Relaxed structures: P4mm PbTiO3(100) on F-43m SiGe(110)

4 cells of PbTiO3(100) on 3 of SiGe(110), with [010] along [1-10]; the film is strained by +0.4% and +0.4% in the plane and +0.1% along its normal. The learned potential PET-MAD placed the film on the substrate, for up to three pairs of terminations. DFT then relaxed up to 6 Å on each side of the interface, with the rest of the substrate held and the rest of the film rigid, and the same atoms of each slab alone.

The interface (36 Ge, 6 H, 60 O, 20 Pb, 36 Si and 20 Ti atoms), relaxed in r2SCAN+rVV10:
178
Lattice="3.9106 0 0 0 16.5915 0 0 0 56" pbc="T T F"
H 0.014 0.519 6.78
H 1.962 3.64 6.751
H 0.014 6.05 6.78
H 1.962 9.171 6.751
H 0.014 11.581 6.78
H 1.962 14.701 6.751
Si 0.007 1.399 7.988
Ge 1.963 2.748 8.003
Si 0.007 6.929 7.988
Ge 1.963 8.278 8.003
Si 0.007 12.46 7.988
Ge 1.963 13.809 8.003
Ge 0.007 0.002 9.923
Si 1.961 4.153 9.922
Ge 0.007 5.533 9.923
Si 1.961 9.684 9.922
Ge 0.007 11.063 9.923
Si 1.961 15.214 9.922
Si 0.003 1.384 11.876
Ge 1.959 2.767 11.877
Si 0.003 6.914 11.876
Ge 1.959 8.297 11.877
Si 0.003 12.445 11.876
Ge 1.959 13.828 11.877
Ge 0 0 13.831
Si 1.955 4.148 13.831
Ge 0 5.53 13.831
Si 1.955 9.678 13.831
Ge 0 11.061 13.831
Si 1.955 15.209 13.831
Si 0 1.383 15.787
Ge 1.955 2.765 15.787
Si 0 6.913 15.787
Ge 1.955 8.296 15.787
Si 0 12.444 15.787
Ge 1.955 13.826 15.787
Ge 0 0 17.742
Si 1.955 4.148 17.742
Ge 0 5.53 17.742
Si 1.955 9.678 17.742
Ge 0 11.061 17.742
Si 1.955 15.209 17.742
Si 0 1.383 19.697
Ge 1.955 2.765 19.697
Si 0 6.913 19.697
Ge 1.955 8.296 19.697
Si 0 12.444 19.697
Ge 1.955 13.826 19.697
Ge 0 0 21.653
Si 1.955 4.148 21.653
Ge 0 5.53 21.653
Si 1.955 9.678 21.653
Ge 0 11.061 21.653
Si 1.955 15.209 21.653
Si 0 1.383 23.608
Ge 1.955 2.765 23.608
Si 0 6.913 23.608
Ge 1.955 8.296 23.608
Si 0 12.444 23.608
Ge 1.955 13.826 23.608
Si 1.959 15.233 25.542
Ge 0.001 0.008 25.563
Si 1.954 4.137 25.571
Ge 0.002 5.51 25.581
Si 1.96 9.66 25.573
Ge 0.006 11.069 25.584
Ge 1.935 2.713 27.497
Ge 1.967 8.229 27.52
Si 0.038 12.518 27.493
Ge 1.987 13.896 27.491
Si 3.891 1.336 27.575
Si 0.007 6.853 27.579
Si 2.008 9.86 29.192
Ge 3.879 5.295 29.466
Ge 0.057 11.25 29.476
Ge 3.891 16.507 29.529
Si 1.926 3.893 29.581
Si 1.944 15.097 29.585
O 1.924 3.027 30.951
O 3.872 1.023 31.119
O 3.84 5.965 31.273
Ti 1.763 10.17 31.651
Ti 1.888 1.239 31.788
Ti 1.874 6.267 31.789
O 1.868 7.988 31.804
Ti 1.772 13.92 31.905
O 3.861 14.017 32.008
O 3.819 9.957 32.069
O 1.913 12.043 32.1
O 1.907 16.044 32.086
O 1.895 1.806 33.522
O 1.89 5.789 33.514
Pb 3.786 8.229 33.636
Pb 3.758 11.85 33.661
Pb 3.799 15.779 33.747
O 1.892 9.852 33.826
Pb 3.821 3.691 33.897
O 1.927 14.17 33.881
O 1.891 3.888 35.495
Ti 1.884 1.533 35.645
O 3.843 1.907 35.563
Ti 1.863 5.76 35.648
O 3.844 5.824 35.613
O 1.884 7.864 35.695
Ti 1.851 9.716 35.699
O 3.837 9.919 35.737
O 1.887 12.025 35.722
Ti 1.866 13.802 35.722
O 1.894 16.392 35.67
O 3.847 14.173 35.772
O 1.886 1.799 37.619
Pb 3.839 3.349 37.62
O 1.886 5.947 37.619
Pb 3.839 7.497 37.62
O 1.886 10.095 37.619
Pb 3.839 11.645 37.62
O 1.886 14.243 37.619
Pb 3.839 15.793 37.62
Ti 1.885 1.449 39.569
O 3.841 1.795 39.569
O 1.886 3.847 39.57
Ti 1.885 5.596 39.569
O 3.841 5.943 39.569
O 1.886 7.995 39.57
Ti 1.885 9.744 39.569
O 3.841 10.091 39.569
O 1.886 12.142 39.57
Ti 1.885 13.892 39.569
O 3.841 14.239 39.569
O 1.886 16.29 39.57
O 1.886 1.799 41.519
Pb 3.839 3.349 41.52
O 1.886 5.947 41.519
Pb 3.839 7.497 41.52
O 1.886 10.095 41.519
Pb 3.839 11.645 41.52
O 1.886 14.243 41.519
Pb 3.839 15.793 41.52
Ti 1.885 1.449 43.468
O 3.841 1.795 43.468
O 1.886 3.847 43.47
Ti 1.885 5.596 43.468
O 3.841 5.943 43.468
O 1.886 7.995 43.47
Ti 1.885 9.744 43.468
O 3.841 10.091 43.468
O 1.886 12.142 43.47
Ti 1.885 13.892 43.468
O 3.841 14.239 43.468
O 1.886 16.29 43.47
O 1.883 1.805 45.398
Pb 3.845 3.352 45.377
O 1.883 5.952 45.398
Pb 3.845 7.5 45.377
O 1.883 10.1 45.398
Pb 3.845 11.648 45.377
O 1.883 14.248 45.398
Pb 3.845 15.796 45.377
Ti 1.889 1.445 47.394
O 3.839 1.815 47.365
O 1.881 3.82 47.384
Ti 1.889 5.593 47.394
O 3.839 5.963 47.365
O 1.881 7.968 47.384
Ti 1.889 9.74 47.394
O 3.839 10.111 47.365
O 1.881 12.116 47.384
Ti 1.889 13.888 47.394
O 3.839 14.259 47.365
O 1.881 16.264 47.384
O 1.884 1.822 49.238
Pb 3.849 3.192 49.228
O 1.884 5.97 49.238
Pb 3.849 7.34 49.228
O 1.884 10.118 49.238
Pb 3.849 11.488 49.228
O 1.884 14.266 49.238
Pb 3.849 15.636 49.228

The strained slab of P4mm PbTiO3(100) alone (60 O, 20 Pb and 20 Ti atoms), relaxed in r2SCAN+rVV10:
100
Lattice="3.9106 0 0 0 16.5915 0 0 0 30.72" pbc="T T F"
O 3.865 1.636 6.592
O 3.863 9.931 6.591
O 3.855 5.803 6.74
O 1.903 7.82 6.679
O 3.854 14.099 6.741
O 1.904 16.117 6.679
Ti 1.916 1.269 6.8
O 1.907 3.832 6.776
Ti 1.916 9.564 6.8
O 1.907 12.128 6.775
Ti 1.961 5.636 6.873
Ti 1.958 13.932 6.872
Pb 3.886 3.39 8.255
Pb 3.884 11.686 8.255
O 1.909 1.565 8.591
O 1.907 9.86 8.591
O 1.913 5.852 8.691
Pb 3.889 7.513 8.722
O 1.912 14.148 8.691
Pb 3.887 15.808 8.721
Ti 1.925 1.389 10.61
O 3.869 1.644 10.61
O 1.916 3.7 10.604
Ti 1.919 5.448 10.639
O 3.872 5.819 10.607
O 1.916 7.903 10.589
Ti 1.926 9.686 10.61
O 3.869 9.939 10.61
O 1.916 11.996 10.604
Ti 1.919 13.744 10.639
O 3.872 14.114 10.608
O 1.916 16.198 10.59
O 1.917 1.688 12.54
Pb 3.87 3.239 12.541
O 1.917 5.836 12.54
Pb 3.87 7.386 12.541
O 1.917 9.984 12.54
Pb 3.87 11.534 12.541
O 1.917 14.132 12.54
Pb 3.87 15.682 12.541
Ti 1.916 1.338 14.49
O 3.872 1.685 14.489
O 1.917 3.736 14.491
Ti 1.916 5.486 14.49
O 3.872 5.832 14.489
O 1.917 7.884 14.491
Ti 1.916 9.633 14.49
O 3.872 9.98 14.489
O 1.917 12.032 14.491
Ti 1.916 13.781 14.49
O 3.872 14.128 14.489
O 1.917 16.18 14.491
O 1.917 1.688 16.44
Pb 3.87 3.239 16.441
O 1.917 5.836 16.44
Pb 3.87 7.386 16.441
O 1.917 9.984 16.44
Pb 3.87 11.534 16.441
O 1.917 14.132 16.44
Pb 3.87 15.682 16.441
Ti 1.916 1.338 18.389
O 3.872 1.685 18.389
O 1.917 3.736 18.391
Ti 1.916 5.486 18.389
O 3.872 5.832 18.389
O 1.917 7.884 18.391
Ti 1.916 9.633 18.389
O 3.872 9.98 18.389
O 1.917 12.032 18.391
Ti 1.916 13.781 18.389
O 3.872 14.128 18.389
O 1.917 16.18 18.391
O 1.914 1.694 20.319
Pb 3.876 3.241 20.298
O 1.914 5.842 20.319
Pb 3.876 7.389 20.298
O 1.914 9.989 20.319
Pb 3.876 11.537 20.298
O 1.914 14.137 20.319
Pb 3.876 15.685 20.298
Ti 1.92 1.334 22.315
O 3.87 1.704 22.286
O 1.912 3.709 22.305
Ti 1.92 5.482 22.315
O 3.87 5.852 22.286
O 1.912 7.857 22.305
Ti 1.92 9.63 22.315
O 3.87 10 22.286
O 1.912 12.005 22.305
Ti 1.92 13.777 22.315
O 3.87 14.148 22.286
O 1.912 16.153 22.305
Pb 3.88 3.082 24.149
Pb 3.88 7.229 24.149
Pb 3.88 11.377 24.149
Pb 3.88 15.525 24.149
O 1.915 1.712 24.159
O 1.915 5.859 24.159
O 1.915 10.007 24.159
O 1.915 14.155 24.159

The interface (36 Ge, 6 H, 60 O, 20 Pb, 36 Si and 20 Ti atoms), relaxed in r2SCAN+rVV10:
178
Lattice="3.9106 0 0 0 16.5915 0 0 0 57.6" pbc="T T F"
H 0.014 0.519 7.19
H 1.962 3.64 7.16
H 0.014 6.05 7.19
H 1.962 9.171 7.16
H 0.014 11.581 7.19
H 1.962 14.701 7.16
Si 0.007 1.399 8.398
Ge 1.963 2.748 8.413
Si 0.007 6.929 8.398
Ge 1.963 8.278 8.413
Si 0.007 12.46 8.398
Ge 1.963 13.809 8.413
Ge 0.007 0.002 10.333
Si 1.961 4.153 10.332
Ge 0.007 5.533 10.333
Si 1.961 9.684 10.332
Ge 0.007 11.063 10.333
Si 1.961 15.214 10.332
Si 0.003 1.384 12.285
Ge 1.959 2.767 12.287
Si 0.003 6.914 12.285
Ge 1.959 8.297 12.287
Si 0.003 12.445 12.285
Ge 1.959 13.828 12.287
Ge 0 0 14.241
Si 1.955 4.148 14.241
Ge 0 5.53 14.241
Si 1.955 9.678 14.241
Ge 0 11.061 14.241
Si 1.955 15.209 14.241
Si 0 1.383 16.196
Ge 1.955 2.765 16.196
Si 0 6.913 16.196
Ge 1.955 8.296 16.196
Si 0 12.444 16.196
Ge 1.955 13.826 16.196
Ge 0 0 18.152
Si 1.955 4.148 18.152
Ge 0 5.53 18.152
Si 1.955 9.678 18.152
Ge 0 11.061 18.152
Si 1.955 15.209 18.152
Si 0 1.383 20.107
Ge 1.955 2.765 20.107
Si 0 6.913 20.107
Ge 1.955 8.296 20.107
Si 0 12.444 20.107
Ge 1.955 13.826 20.107
Ge 0 0 22.062
Si 1.955 4.148 22.062
Ge 0 5.53 22.062
Si 1.955 9.678 22.062
Ge 0 11.061 22.062
Si 1.955 15.209 22.062
Si 0 1.383 24.018
Ge 1.955 2.765 24.018
Si 0 6.913 24.018
Ge 1.955 8.296 24.018
Si 0 12.444 24.018
Ge 1.955 13.826 24.018
Ge 3.905 0.025 25.981
Si 1.951 4.126 26
Ge 3.907 5.504 25.957
Si 1.954 9.664 26
Ge 3.907 11.069 25.991
Si 1.95 15.231 25.966
Ge 1.962 8.168 27.947
Si 3.901 12.503 27.909
Si 3.889 1.372 27.967
Ge 1.937 2.78 27.994
Si 0.008 6.787 27.977
Ge 1.944 13.888 27.954
Si 1.963 10.026 29.372
Si 1.901 15.412 29.783
Ge 0.022 5.382 29.897
Ge 3.874 0.168 30.043
Ge 0.006 11.242 29.979
Si 1.982 4.061 30.12
O 1.989 3.132 31.433
Pb 3.854 1.848 32.474
Pb 3.033 14.631 32.465
O 2.074 0.099 32.952
Pb 0.05 6.707 33.034
O 2.01 8.232 32.988
Pb 0.038 10.911 33.031
O 2.052 12.391 33.001
O 1.997 5.97 34.549
O 0.036 4.014 34.674
Ti 1.938 0.259 34.787
Ti 2.007 8.58 34.795
O 2.053 14.549 34.763
O 1.997 2.096 34.879
O 0.052 8.165 34.882
O 2.019 10.357 34.862
O 0.06 12.402 34.897
Ti 1.962 12.758 34.872
O 0.057 0.062 34.971
Ti 2.001 4.2 34.955
Pb 0.026 2.29 36.698
O 2.001 4.121 36.764
Pb 0.051 6.64 36.82
O 2.006 8.134 36.8
Pb 0.036 10.8 36.822
O 2.017 12.367 36.806
Pb 0.019 14.985 36.766
O 2.02 16.514 36.826
Ti 2.004 0.243 38.739
O 2.004 1.992 38.74
O 0.049 4.044 38.739
Ti 2.004 4.391 38.739
O 2.004 6.14 38.74
O 0.049 8.192 38.739
Ti 2.004 8.539 38.739
O 2.004 10.288 38.74
O 0.049 12.339 38.739
Ti 2.004 12.686 38.739
O 2.004 14.436 38.74
O 0.049 16.487 38.739
Pb 0.046 2.49 40.69
O 2.004 4.04 40.69
Pb 0.046 6.638 40.69
O 2.004 8.188 40.69
Pb 0.046 10.786 40.69
O 2.004 12.336 40.69
Pb 0.046 14.934 40.69
O 2.004 16.484 40.69
Ti 2.004 0.243 42.639
O 2.004 1.992 42.64
O 0.049 4.044 42.639
Ti 2.004 4.391 42.639
O 2.004 6.14 42.64
O 0.049 8.192 42.639
Ti 2.004 8.539 42.639
O 2.004 10.288 42.64
O 0.049 12.339 42.639
Ti 2.004 12.686 42.639
O 2.004 14.436 42.64
O 0.049 16.487 42.639
Pb 0.046 2.49 44.59
O 2.004 4.04 44.589
Pb 0.046 6.638 44.59
O 2.004 8.188 44.589
Pb 0.046 10.786 44.59
O 2.004 12.336 44.589
Pb 0.046 14.934 44.59
O 2.004 16.484 44.589
Ti 1.995 0.24 46.5
O 2.003 1.998 46.525
O 0.051 4.062 46.521
Ti 1.995 4.388 46.5
O 2.003 6.146 46.525
O 0.051 8.21 46.521
Ti 1.995 8.536 46.5
O 2.003 10.294 46.525
O 0.051 12.357 46.521
Ti 1.995 12.683 46.5
O 2.003 14.442 46.525
O 0.051 16.505 46.521
O 2.007 4.086 48.477
O 2.007 8.233 48.477
O 2.007 12.381 48.477
O 2.007 16.529 48.477
Pb 0.042 2.397 48.626
Pb 0.042 6.545 48.626
Pb 0.042 10.693 48.626
Pb 0.042 14.841 48.626
Ti 1.996 0.23 50.282
Ti 1.996 4.378 50.282
Ti 1.996 8.526 50.282
Ti 1.996 12.674 50.282
O 2.004 1.994 50.363
O 2.004 6.142 50.363
O 2.004 10.29 50.363
O 2.004 14.437 50.363
O 0.05 4.1 50.462
O 0.05 8.248 50.462
O 0.05 12.396 50.462
O 0.05 16.544 50.462

The strained slab of P4mm PbTiO3(100) alone (60 O, 20 Pb and 20 Ti atoms), relaxed in r2SCAN+rVV10:
100
Lattice="3.9106 0 0 0 16.5915 0 0 0 30.72" pbc="T T F"
Pb 0.024 2.61 6.63
O 1.981 3.993 6.612
Pb 0.03 6.758 6.63
O 1.982 8.14 6.612
Pb 0.03 10.906 6.63
O 1.984 12.288 6.612
Pb 0.022 15.054 6.63
O 1.982 16.436 6.612
Ti 1.981 0.21 8.456
O 1.982 1.991 8.459
O 0.026 3.995 8.493
Ti 1.981 4.359 8.456
O 1.981 6.139 8.459
O 0.027 8.143 8.492
Ti 1.983 8.506 8.456
O 1.982 10.287 8.46
O 0.028 12.291 8.492
Ti 1.983 12.654 8.456
O 1.985 14.434 8.459
O 0.027 16.439 8.492
Pb 0.026 2.452 10.476
O 1.982 4.006 10.453
Pb 0.028 6.6 10.476
O 1.983 8.154 10.453
Pb 0.028 10.748 10.476
O 1.984 12.302 10.453
Pb 0.026 14.896 10.476
O 1.983 16.45 10.453
Ti 1.982 0.209 12.384
O 1.983 1.958 12.385
O 0.028 4.01 12.383
Ti 1.982 4.356 12.384
O 1.983 6.106 12.385
O 0.028 8.158 12.383
Ti 1.982 8.504 12.384
O 1.983 10.254 12.385
O 0.028 12.305 12.383
Ti 1.982 12.652 12.384
O 1.983 14.402 12.385
O 0.028 16.453 12.383
Pb 0.025 2.456 14.335
O 1.983 4.006 14.334
Pb 0.025 6.604 14.335
O 1.983 8.154 14.334
Pb 0.025 10.752 14.335
O 1.983 12.302 14.334
Pb 0.025 14.899 14.335
O 1.983 16.45 14.334
Ti 1.982 0.209 16.283
O 1.983 1.958 16.285
O 0.028 4.01 16.283
Ti 1.982 4.356 16.283
O 1.983 6.106 16.285
O 0.028 8.158 16.283
Ti 1.982 8.504 16.283
O 1.983 10.254 16.285
O 0.028 12.305 16.283
Ti 1.982 12.652 16.283
O 1.983 14.402 16.285
O 0.028 16.453 16.283
Pb 0.025 2.456 18.235
O 1.983 4.006 18.234
Pb 0.025 6.604 18.235
O 1.983 8.154 18.234
Pb 0.025 10.752 18.235
O 1.983 12.302 18.234
Pb 0.025 14.899 18.235
O 1.983 16.45 18.234
Ti 1.973 0.206 20.144
Ti 1.973 4.354 20.144
Ti 1.973 8.501 20.144
Ti 1.973 12.649 20.144
O 1.982 1.964 20.17
O 0.03 4.027 20.165
O 1.982 6.112 20.17
O 0.03 8.175 20.165
O 1.982 10.26 20.17
O 0.03 12.323 20.165
O 1.982 14.408 20.17
O 0.03 16.471 20.165
O 1.986 4.051 22.122
O 1.986 8.199 22.122
O 1.986 12.347 22.122
O 1.986 16.495 22.122
Pb 0.02 2.363 22.27
Pb 0.02 6.511 22.27
Pb 0.02 10.659 22.27
Pb 0.02 14.807 22.27
Ti 1.975 0.196 23.927
Ti 1.975 4.344 23.927
Ti 1.975 8.492 23.927
Ti 1.975 12.639 23.927
O 1.983 1.96 24.008
O 1.983 6.108 24.008
O 1.983 10.255 24.008
O 1.983 14.403 24.008
O 0.029 4.066 24.107
O 0.029 8.214 24.107
O 0.029 12.362 24.107
O 0.029 16.51 24.107
